Relaxed structures from a DFT study of randomly placed interstitial H atoms in NiSi2 (Fm-3m); 5.8 per 100 lattice sites

They can include metastable forms, forms that only their symmetry keeps from distorting, and reference structures, such as a clean host or a free molecule. Many lattices were held, and may come from another functional. Learned potentials proposed many of the starting structures, and made any amorphous part.

A periodic cell (12 H, 69 Ni and 138 Si atoms), relaxed in PBEsol with the lattice free:
219
Lattice="5.3309 -8.027 8.0619 -10.8519 -8.1892 -2.723 8.0539 -8.0899 -10.8501" pbc="T T T"
Si -1.423 -14.904 -12.211
Ni -0.083 -16.299 -10.912
Ni -2.82 -13.568 -10.874
Ni 2.647 -13.547 -10.857
H 2.642 -10.8 -10.908
H -0.085 -13.605 -10.84
Ni 5.43 -10.787 -10.846
Si -1.35 -14.842 -9.584
Si 1.214 -14.837 -9.581
Si -1.434 -17.625 -9.547
Si 1.235 -17.589 -9.533
Si -4.119 -14.924 -9.503
Si 4.011 -14.903 -9.532
Si -1.42 -12.262 -9.501
Si 1.291 -12.207 -9.502
Si 4.056 -12.164 -9.476
Si 4.038 -9.5 -9.491
Si 6.693 -9.435 -9.507
Ni -2.704 -16.206 -8.254
Ni -0.083 -18.942 -8.162
Ni 2.559 -16.224 -8.205
Ni 8.101 -10.768 -8.202
Ni -5.438 -13.64 -8.113
Ni 5.33 -13.576 -8.138
Ni -0.064 -13.54 -8.103
Ni -2.728 -10.865 -8.137
H 5.423 -10.889 -8.085
Ni 2.625 -10.841 -8.123
Ni 5.374 -8.078 -8.122
Si 3.917 -17.557 -6.856
Si 6.579 -12.035 -6.925
Si 1.23 -20.284 -6.831
Si -1.436 -17.577 -6.803
Si 1.24 -17.567 -6.834
Si -1.426 -14.883 -6.792
Si 1.277 -14.88 -6.793
Si 3.911 -14.854 -6.849
Si 6.711 -14.863 -6.773
Si -6.761 -12.213 -6.819
Si -4.144 -12.204 -6.812
Si -1.403 -12.185 -6.775
Si 1.275 -12.167 -6.793
Si 3.983 -12.182 -6.8
Si 9.351 -12.075 -6.782
Si -4.121 -9.567 -6.79
Si -1.408 -9.494 -6.798
Si 1.323 -9.481 -6.765
Si 4.009 -9.474 -6.842
Si 6.712 -9.478 -6.831
Si 4.052 -6.784 -6.728
Si -3.93 -15.149 -6.603
H -2.907 -16.135 -5.587
Ni 2.574 -18.922 -5.494
Ni 5.187 -16.146 -5.465
Ni 8.007 -13.414 -5.47
Ni -0.061 -10.804 -5.45
Ni -0.069 -16.232 -5.445
H 7.983 -16.179 -5.448
Ni -2.753 -13.474 -5.417
Ni 2.582 -13.5 -5.422
Ni -5.479 -10.859 -5.393
Ni 5.258 -10.8 -5.418
Ni -2.753 -8.172 -5.443
Ni 2.65 -8.118 -5.428
H 7.91 -10.634 -5.334
Si 8.896 -17.139 -4.517
Si 6.903 -9.614 -4.321
Si 1.217 -20.255 -4.156
Si 6.522 -20.232 -4.16
Si 12.039 -14.79 -4.154
Si 3.927 -20.292 -4.117
Si 1.243 -17.579 -4.103
Si 3.874 -17.559 -4.119
Si -1.482 -17.55 -4.133
Si -4.135 -14.903 -4.108
Si -1.457 -14.899 -4.108
Si 1.243 -14.856 -4.104
Si 3.94 -14.833 -4.053
Si 6.637 -14.785 -4.125
Si 9.378 -14.73 -4.121
Si -6.865 -12.253 -4.092
Si -4.122 -12.19 -4.079
Si 3.944 -12.152 -4.095
Si -1.401 -12.125 -4.06
Si 6.671 -12.123 -4.095
Si 9.354 -12.063 -4.13
Si -9.546 -9.529 -4.119
Si -6.807 -9.492 -4.09
Si -4.12 -9.479 -4.092
Si 1.282 -9.466 -4.065
Si 4.005 -9.435 -4.061
Si -4.09 -6.801 -4.07
Si -1.389 -6.791 -4.107
Si 1.324 -6.764 -4.073
Si 4.041 -6.768 -4.082
Si 1.309 -4.059 -4.086
Si 1.229 -12.13 -4.041
Si -1.373 -9.497 -4.027
Si 6.382 -17.305 -3.88
H 5.414 -16.292 -2.853
Ni -0.115 -18.929 -2.797
Ni 10.74 -13.427 -2.774
Ni -8.169 -10.834 -2.784
Ni -2.719 -5.443 -2.842
Ni 2.675 -5.384 -2.786
Ni 5.205 -18.929 -2.74
Ni -2.796 -16.246 -2.733
Ni 2.554 -16.207 -2.739
Ni 8.042 -16.055 -2.686
Ni -0.11 -13.553 -2.737
Ni -5.451 -13.541 -2.737
Ni 5.305 -13.45 -2.716
Ni -2.813 -10.816 -2.73
H -0.085 -10.823 -2.717
Ni 2.639 -10.806 -2.724
Ni 8.057 -10.782 -2.679
Ni -5.461 -8.129 -2.743
Ni -0.053 -8.062 -2.72
Ni 5.297 -8.085 -2.681
Si 1.205 -20.251 -1.376
Si -1.421 -17.62 -1.375
Si 1.203 -17.587 -1.391
Si 3.949 -17.52 -1.405
Si 6.644 -17.521 -1.427
Si -4.147 -14.896 -1.405
Si -1.468 -14.878 -1.411
Si 1.251 -14.856 -1.385
Si 3.969 -14.865 -1.436
Si 6.66 -14.787 -1.366
Si 9.389 -14.76 -1.395
Si 12.056 -14.792 -1.416
Si -6.864 -12.214 -1.431
Si -4.142 -12.169 -1.403
Si -1.419 -12.139 -1.41
Si 1.225 -12.132 -1.427
Si 3.968 -12.129 -1.371
Si 6.682 -12.118 -1.383
Si 9.4 -12.115 -1.378
Si -9.503 -9.518 -1.405
Si -6.808 -9.496 -1.434
Si -4.141 -9.464 -1.387
Si -1.368 -9.502 -1.429
Si 1.243 -9.48 -1.397
Si 3.998 -9.46 -1.396
Si 6.699 -9.408 -1.4
Si -4.05 -6.69 -1.374
Si 1.33 -6.728 -1.386
Si -1.473 -4.084 -1.385
Si 1.338 -4.054 -1.382
Si -6.796 -6.77 -1.342
Si -1.507 -6.651 -1.285
Si 3.959 -6.682 -1.334
Si -4.466 -3.545 -1.036
H -2.641 -5.523 -0.152
H -0.147 -18.929 -0.066
Ni -0.117 -16.189 -0.051
Ni -2.805 -13.528 -0.07
Ni 2.61 -13.496 -0.057
Ni -5.514 -10.845 -0.069
Ni -2.757 -8.207 -0.069
Ni 2.654 -8.143 -0.055
Ni 0.009 -5.378 -0.056
Ni 5.302 -16.162 -0.035
Ni 8.055 -13.438 -0.011
Ni -0.076 -10.844 0.007
Ni 5.338 -10.79 -0.029
H 2.737 -5.43 -0.034
Si -1.457 -17.6 1.244
Si -1.43 -6.733 1.249
Si 3.933 -6.661 1.245
Si -4.176 -14.878 1.255
Si -1.462 -14.86 1.284
Si 1.246 -14.85 1.281
Si 3.952 -14.834 1.308
Si 6.668 -14.801 1.282
Si -6.851 -12.182 1.292
Si -4.176 -12.2 1.261
Si -1.461 -12.184 1.279
Si 1.275 -12.165 1.334
Si 3.966 -12.131 1.281
Si 6.688 -12.113 1.308
Si 9.421 -12.059 1.349
Si -4.143 -9.477 1.287
Si -1.436 -9.462 1.318
Si 1.287 -9.448 1.274
Si 3.995 -9.432 1.307
Si 6.67 -9.396 1.276
Si 1.354 -6.693 1.273
Si -1.377 -4.076 1.346
Si 1.351 -4.041 1.274
Ni -2.829 -16.207 2.6
Ni -5.505 -13.541 2.629
Ni -0.111 -13.519 2.62
Ni 5.312 -13.458 2.621
Ni -2.855 -10.903 2.599
Ni 2.643 -10.794 2.628
Ni 7.982 -10.732 2.645
Ni 0.004 -8.055 2.584
Ni 5.322 -8.044 2.632
Ni 2.66 -5.337 2.695
H -2.638 -8.277 2.789
Si -1.626 -9.272 3.802
Si 1.274 -9.431 3.926
Si -4.163 -14.876 3.978
Si -1.467 -14.849 3.962
Si -4.168 -12.183 3.991
Si -1.486 -12.168 3.963
Si 1.213 -12.106 4.01
Si 3.972 -12.107 4.003
Si 3.962 -9.408 3.976
Si 6.672 -9.382 3.994
Si 1.275 -6.693 3.998
Si 3.998 -6.696 3.991
Ni -0.235 -10.747 5.195
Ni -5.508 -16.194 5.323
Ni -2.824 -13.539 5.3
Ni 5.318 -10.726 5.321
Ni 2.675 -8.031 5.314
Si 3.951 -9.388 6.7

A periodic cell (12 H, 69 Ni and 138 Si atoms), relaxed in PBEsol with the lattice free:
219
Lattice="8.0437 8.0621 -5.3435 -10.8326 8.1444 -2.7092 0.0109 8.143 13.498" pbc="T T T"
Si -3.87 14.588 -6.955
Si -1.368 14.88 -6.697
Ni -0.072 10.858 -5.357
Ni -2.753 13.498 -5.279
Si 1.139 9.278 -4.171
Si -1.415 9.423 -3.974
Si 3.963 9.443 -4.008
Si 6.674 9.391 -4.003
Si -4.082 9.486 -4.005
Si 1.286 12.149 -4.01
Si 3.979 12.139 -4.01
Si -6.793 12.235 -4.046
Si -4.128 12.18 -3.991
Si -1.383 12.167 -3.994
Si 1.292 14.837 -4
Si -4.117 14.89 -4.035
Si -1.409 14.863 -3.977
H -8.065 8.054 -2.788
Ni 2.66 5.379 -2.66
Ni -5.427 8.197 -2.653
Ni 2.612 10.778 -2.689
Ni -8.154 10.903 -2.69
Ni -2.742 10.858 -2.654
Ni -5.47 13.563 -2.666
Ni -0.036 8.078 -2.58
Ni 5.36 8.13 -2.58
Ni -0.045 13.513 -2.641
Ni -2.756 16.216 -2.642
H -2.797 8.055 -2.534
Si 4.009 6.742 -1.356
Si -3.966 6.895 -1.419
Si -9.455 9.484 -1.359
Si -4.076 4.061 -1.349
Si -1.359 4.059 -1.34
Si 1.299 4.051 -1.339
Si 1.341 6.736 -1.322
Si -6.737 6.791 -1.277
Si -1.43 6.781 -1.304
Si -1.439 9.433 -1.324
Si 1.303 9.444 -1.322
Si 3.976 9.449 -1.322
Si 6.734 9.415 -1.289
Si -6.81 9.514 -1.343
Si -4.056 9.482 -1.305
Si 1.286 12.131 -1.338
Si 3.994 12.093 -1.323
Si -6.81 12.216 -1.333
Si -4.105 12.203 -1.338
Si -1.392 12.166 -1.302
Si -4.107 14.873 -1.323
Si -1.405 14.857 -1.318
Si 1.332 14.866 -1.257
Si -4.12 17.552 -1.33
Si -1.392 17.59 -1.272
Ni 0.015 0.062 -0.007
Ni -2.713 2.729 -0.001
Ni -5.377 5.438 -0.013
Ni -0.032 5.404 0.034
Ni 2.666 8.098 0.045
Ni -8.11 8.156 0.038
Ni -0.051 10.793 0.018
Ni 5.361 10.762 0.041
Ni -5.452 10.869 -0.043
Ni 2.662 13.408 0.018
Ni -2.765 13.519 0.018
H 2.645 16.114 0.046
Ni -5.466 16.209 0.008
Ni -0.085 16.173 0.013
Ni -2.838 18.901 0.023
Ni -2.746 8.16 0.135
Si -9.474 9.491 1.339
Si -9.482 12.198 1.345
Si -1.401 12.175 1.349
Si 1.363 14.915 1.335
Si 3.952 14.876 1.327
Si -1.335 17.616 1.348
Si -1.361 4.027 1.362
Si 1.333 4.067 1.37
Si 1.323 6.747 1.369
Si 4.018 6.748 1.378
Si -4.064 6.754 1.371
Si -1.376 6.764 1.377
Si 4.02 9.424 1.385
Si -6.738 9.524 1.384
Si -1.374 9.48 1.404
Si 1.304 9.454 1.353
Si 1.299 12.128 1.371
Si 4.012 12.13 1.374
Si 6.695 12.127 1.386
Si -6.766 12.206 1.379
Si -4.127 12.151 1.421
Si -6.805 14.885 1.419
Si -4.092 14.887 1.373
Si -1.396 14.883 1.404
Si -4.125 17.549 1.372
Si 1.265 17.529 1.388
Si -1.425 20.211 1.389
Si -4.163 9.595 1.458
H -5.367 10.785 2.622
Ni 0.012 2.702 2.701
Ni -2.701 5.386 2.713
Ni 2.677 5.413 2.717
Ni -5.421 8.084 2.672
Ni -0.004 8.098 2.71
Ni -8.15 10.843 2.655
Ni 2.662 10.775 2.7
Ni -2.673 10.851 2.748
Ni -0.04 13.474 2.668
Ni 5.338 13.49 2.697
Ni -5.428 13.564 2.702
Ni -2.755 16.243 2.705
Ni -2.82 21.623 2.697
H 0.066 16.114 2.831
Ni 2.718 16.24 2.751
Ni -0.062 18.917 2.81
Si -1.342 4.049 4.042
Si -1.354 6.747 4.04
Si 4.027 9.436 4.046
Si -6.744 9.528 4.043
Si -1.356 9.472 4.043
Si -9.468 12.159 4.046
Si -6.779 12.182 4.045
Si -4.091 12.212 4.046
Si 3.991 12.15 4.041
Si 4.014 14.867 4.043
Si 1.168 14.989 3.957
Si -4.066 17.628 4.024
Si -4.106 20.246 4.045
Si -4.081 6.793 4.063
Si 1.347 6.761 4.058
Si -4.105 9.453 4.061
Si 1.32 9.464 4.058
Si 6.695 12.145 4.055
Si -1.349 12.238 4.129
Si 1.288 12.193 4.063
Si 6.67 14.832 4.064
Si -4.159 14.915 4.088
Si -1.37 14.901 4.053
Si -1.401 17.551 4.085
Si 1.298 17.567 4.086
Si -6.817 17.655 4.061
Si -1.401 20.331 4.086
Si -7.047 15.21 4.455
Ni -0.002 5.398 5.383
Ni -2.661 8.109 5.366
Ni 2.669 8.131 5.375
Ni -5.375 10.841 5.4
Ni -0.021 10.773 5.405
Ni 5.353 10.792 5.372
Ni -8.186 13.504 5.378
Ni 2.671 13.527 5.353
Ni -2.765 13.586 5.415
H -8.051 16.177 5.358
Ni 5.366 16.218 5.401
Ni -5.357 16.377 5.404
Ni -2.744 18.928 5.425
H -8.143 10.822 5.459
H -0.034 13.453 5.476
Ni -0.068 16.251 5.482
Ni 2.666 18.9 5.456
Ni -0.058 21.592 5.524
H -2.855 21.755 5.541
Si -1.36 6.762 6.714
Si 1.315 6.76 6.744
Si -4.031 9.484 6.702
Si -1.375 9.48 6.741
Si -6.794 12.097 6.694
Si -4.053 12.194 6.748
Si 3.982 12.152 6.707
Si -1.324 12.266 6.693
Si 1.25 12.253 6.696
Si 1.271 14.838 6.721
Si -9.528 14.946 6.704
Si 3.993 14.851 6.71
Si -6.8 17.631 6.728
Si 1.337 9.461 6.756
Si -4.137 14.938 6.772
Si -1.397 14.902 6.813
Si 6.686 14.862 6.757
Si -4.096 17.618 6.817
Si -1.384 17.602 6.808
Si 1.279 17.572 6.798
Si 4.024 17.558 6.782
Si -4.081 20.269 6.759
Si -1.443 20.291 6.801
Si 1.335 20.273 6.793
Si -7.118 14.538 7.224
Ni -0.051 8.118 8.061
Ni -2.676 10.853 8.075
Ni 2.632 10.863 8.075
Ni 5.333 13.403 8.055
Ni -5.336 13.5 8.115
H -8.095 13.616 8.104
Ni 2.672 16.206 8.084
Ni -2.749 16.276 8.146
Ni -8.2 16.374 8.068
Ni -5.444 19.002 8.137
Ni -0.042 13.532 8.177
H 5.316 16.092 8.225
H 0.07 16.365 8.281
Si 4.379 15.12 9.214
Si -4.034 9.522 9.435
Si -1.338 9.507 9.423
Si 1.31 9.488 9.402
Si -9.542 14.885 9.448
Si -6.748 12.249 9.459
Si -4.04 12.189 9.45
Si -1.377 12.186 9.466
Si 1.342 12.2 9.465
Si 3.996 12.176 9.47
Si -4.104 14.916 9.485
Si -1.377 14.936 9.487
Si 1.34 14.882 9.472
Si -6.806 17.698 9.463
Si -7.06 15.231 9.751
Ni -0.027 10.845 10.807
Ni -2.706 13.517 10.825
Si -1.382 9.476 12.168
Si 1.343 9.537 12.157

A periodic cell (12 H, 69 Ni and 138 Si atoms), relaxed in PBEsol with the lattice free:
219
Lattice="-2.6991 -13.5052 -0.003 -10.8374 2.707 -8.1281 5.3761 -2.6998 -13.4873" pbc="T T T"
Si -6.796 -9.461 -20.254
Si -6.775 -12.133 -20.234
Si -6.806 -6.781 -20.233
Si -6.825 -4.058 -20.236
Si -4.071 -1.33 -20.22
Ni -5.411 -13.447 -18.888
Ni -8.168 -10.796 -18.94
Ni -5.458 -8.143 -18.882
Ni -5.494 -2.679 -18.924
H -2.728 -2.724 -18.944
Si -1.733 -3.659 -18.125
Si -6.813 -6.763 -17.587
Si -6.826 -4.058 -17.586
Si -6.787 -1.321 -17.574
Si -4.095 -1.333 -17.598
Si -9.472 -12.101 -17.528
Si -6.807 -12.109 -17.547
Si -4.065 -12.14 -17.521
Si -6.836 -9.508 -17.514
Si -4.087 -9.448 -17.537
Si -4.073 -6.762 -17.528
Si -1.399 -6.709 -17.543
Si -4.138 -4.046 -17.54
Si -1.351 -1.256 -17.511
Ni -5.497 -5.421 -16.266
H -2.736 -5.384 -16.253
Ni -8.14 -2.69 -16.251
H -8.2 -10.794 -16.197
Ni -5.406 -10.812 -16.189
Ni -0.018 -10.813 -16.171
Ni -8.116 -8.076 -16.219
Ni -2.718 -8.142 -16.18
Ni 0.055 -5.496 -16.225
Ni -2.779 -2.604 -16.225
Ni -5.404 0.005 -16.234
Ni -2.709 -13.459 -16.148
Si -1.789 -4.43 -15.404
Si -9.409 -12.04 -14.952
Si -6.797 -12.138 -14.856
Si -9.49 -9.453 -14.909
Si -6.807 -9.467 -14.881
Si -9.517 -6.774 -14.894
Si -4.099 -6.759 -14.863
Si -6.751 -1.318 -14.949
Si -1.363 -14.871 -14.807
Si -4.081 -12.16 -14.825
Si 1.338 -12.151 -14.816
Si -1.368 -12.144 -14.817
Si -4.072 -9.472 -14.839
Si -1.376 -9.476 -14.832
Si 1.36 -9.488 -14.83
Si -6.764 -6.755 -14.838
Si -1.3 -6.797 -14.803
Si 1.313 -6.748 -14.791
Si -6.818 -4.054 -14.84
Si 1.18 -4.111 -14.773
Si -1.383 -1.395 -14.833
Si -4.076 -1.327 -14.834
Si -4.271 -4.21 -14.701
H -5.364 -5.299 -13.601
Ni -8.098 0.117 -13.644
Ni -5.428 -13.473 -13.493
Ni -0.026 -13.451 -13.476
Ni -8.121 -10.769 -13.481
Ni -2.726 -10.81 -13.481
Ni 2.719 -10.829 -13.491
Ni 0.007 -8.196 -13.479
Ni -5.413 -8.144 -13.507
Ni -2.714 -5.458 -13.479
Ni -8.163 -5.449 -13.516
H -0.038 -5.412 -13.49
Ni 2.699 -5.442 -13.451
H -8.188 -2.683 -13.53
H 2.774 -2.721 -13.491
Ni -5.414 -2.65 -13.497
Ni -0.004 -2.61 -13.438
Si -7.324 -1.752 -12.588
Si -1.298 -4.099 -12.268
Si 1.294 -14.875 -12.159
Si -6.758 -12.108 -12.161
Si -6.764 -9.452 -12.153
Si -4.062 -6.775 -12.157
Si -6.732 -6.743 -12.194
Si -1.292 -6.725 -12.181
Si 1.293 -6.74 -12.156
Si -6.725 -4.163 -12.166
Si -9.505 -4.032 -12.197
Si 1.338 -4.024 -12.172
Si 3.999 -3.991 -12.161
Si -1.343 -14.842 -12.127
Si -9.462 -12.206 -12.144
Si -4.081 -12.15 -12.141
Si -1.393 -12.158 -12.125
Si 1.349 -12.155 -12.136
Si -1.368 -9.468 -12.131
Si 1.354 -9.493 -12.134
Si -9.481 -9.421 -12.145
Si -4.041 -9.433 -12.141
Si -9.502 -6.775 -12.121
Si -4.063 -4.048 -12.146
Si -4.119 -1.322 -12.122
Si -1.413 -1.344 -12.147
H -8.155 0.015 -10.91
Ni -2.75 -13.484 -10.785
Ni -10.797 -10.772 -10.799
Ni -5.384 -10.769 -10.791
Ni -0.019 -10.82 -10.822
H -10.849 -8.069 -10.775
Ni -8.064 -8.085 -10.808
Ni -2.669 -8.104 -10.786
Ni 2.65 -8.133 -10.797
Ni -10.835 -5.375 -10.795
Ni -5.383 -5.436 -10.783
Ni 0 -5.393 -10.758
Ni -8.177 -2.826 -10.781
Ni -2.713 -2.704 -10.811
Ni 2.685 -2.677 -10.735
Ni -5.289 0.123 -10.745
Si -7.178 -0.912 -10.107
Si -12.134 -9.4 -9.483
Si -9.469 -9.393 -9.479
Si -6.74 -9.423 -9.458
Si -12.12 -6.811 -9.497
Si -9.481 -6.771 -9.493
Si -4.035 -6.761 -9.458
Si -4.037 -4.066 -9.473
Si -1.384 -4.053 -9.484
Si -9.566 -1.361 -9.482
Si -1.412 -1.343 -9.453
Si -9.511 1.397 -9.481
Si 1.325 -12.155 -9.39
Si -6.711 -12.108 -9.398
Si -4.066 -12.143 -9.436
Si -1.361 -12.107 -9.415
Si -9.424 -12.044 -9.426
Si -1.308 -9.484 -9.397
Si 1.294 -9.496 -9.396
Si -4.042 -9.427 -9.449
Si 1.351 -6.753 -9.448
Si -6.751 -6.731 -9.449
Si -1.342 -6.749 -9.447
Si -9.47 -4.069 -9.398
Si -6.754 -4.013 -9.421
Si 1.333 -4.038 -9.445
Si -4.107 -1.351 -9.423
Si 1.295 -1.334 -9.449
H -8.107 -2.685 -8.184
Ni -8.164 0.093 -8.161
Ni -0.085 -13.507 -8.107
Ni -13.461 -10.755 -8.09
Ni -2.76 -10.78 -8.087
H -0.027 -10.758 -8.109
Ni -8.076 -10.733 -8.09
Ni -10.786 -8.094 -8.063
Ni -5.391 -8.091 -8.101
Ni 0.006 -8.051 -8.087
Ni -8.109 -5.462 -8.082
Ni -2.704 -5.427 -8.108
Ni -5.281 -2.813 -8.06
Ni -10.883 -2.722 -8.086
Ni -0.064 -2.691 -8.132
Ni -2.68 0.013 -8.061
Si -7.125 -1.75 -7.374
Si -6.737 -12.114 -6.764
Si -1.303 -9.486 -6.776
Si -1.371 -6.773 -6.758
Si -9.503 -4.095 -6.783
Si -1.378 -4.042 -6.766
Si 1.327 -4.034 -6.811
Si -9.532 -1.321 -6.782
Si -4.059 -12.139 -6.715
Si -1.353 -12.117 -6.749
Si -9.44 -9.448 -6.745
Si -6.739 -9.426 -6.735
Si -4.053 -9.435 -6.735
Si -9.452 -6.766 -6.724
Si -6.752 -6.782 -6.746
Si -4.028 -6.773 -6.748
Si 1.372 -6.731 -6.71
Si -6.722 -4.143 -6.734
Si -4.022 -4.097 -6.714
Si -1.358 -1.355 -6.702
Si -4.117 -1.333 -6.732
Si 1.278 -1.324 -6.749
Si -6.764 1.311 -6.747
Ni -8.17 -2.781 -5.474
Ni -2.725 -13.461 -5.364
Ni -5.402 -10.764 -5.388
Ni -0.001 -10.805 -5.382
Ni -8.089 -8.101 -5.37
Ni -2.683 -8.126 -5.387
Ni -5.383 -5.471 -5.393
Ni -0.081 -5.434 -5.432
Ni -2.722 -2.702 -5.402
Ni -5.302 0.131 -5.383
H 0.077 -2.759 -5.307
Si 1.008 -3.714 -4.338
Si -4.049 -4.087 -4.07
Si -4.111 -1.34 -4.051
Si -6.738 -12.107 -4.004
Si -4.075 -12.144 -4.025
Si -1.326 -12.12 -3.995
Si -4.036 -9.455 -4.033
Si -1.321 -9.488 -3.994
Si -6.746 -9.443 -4.029
Si -4.038 -6.782 -4.035
Si -1.34 -6.776 -4.034
Si -6.739 -6.748 -4.031
Si -1.427 -4.043 -4.023
Si -1.4 -1.339 -4.029
Si 1.371 -1.285 -4.011
Ni -2.751 -10.813 -2.664
Ni -2.706 -5.441 -2.689
Ni -2.733 0.017 -2.705
Ni -0.096 -2.646 -2.614
Si -4.096 -12.194 -1.281
Si -1.339 -6.761 -1.338
Si -1.375 -4.075 -1.327
Si -1.458 -1.244 -1.242
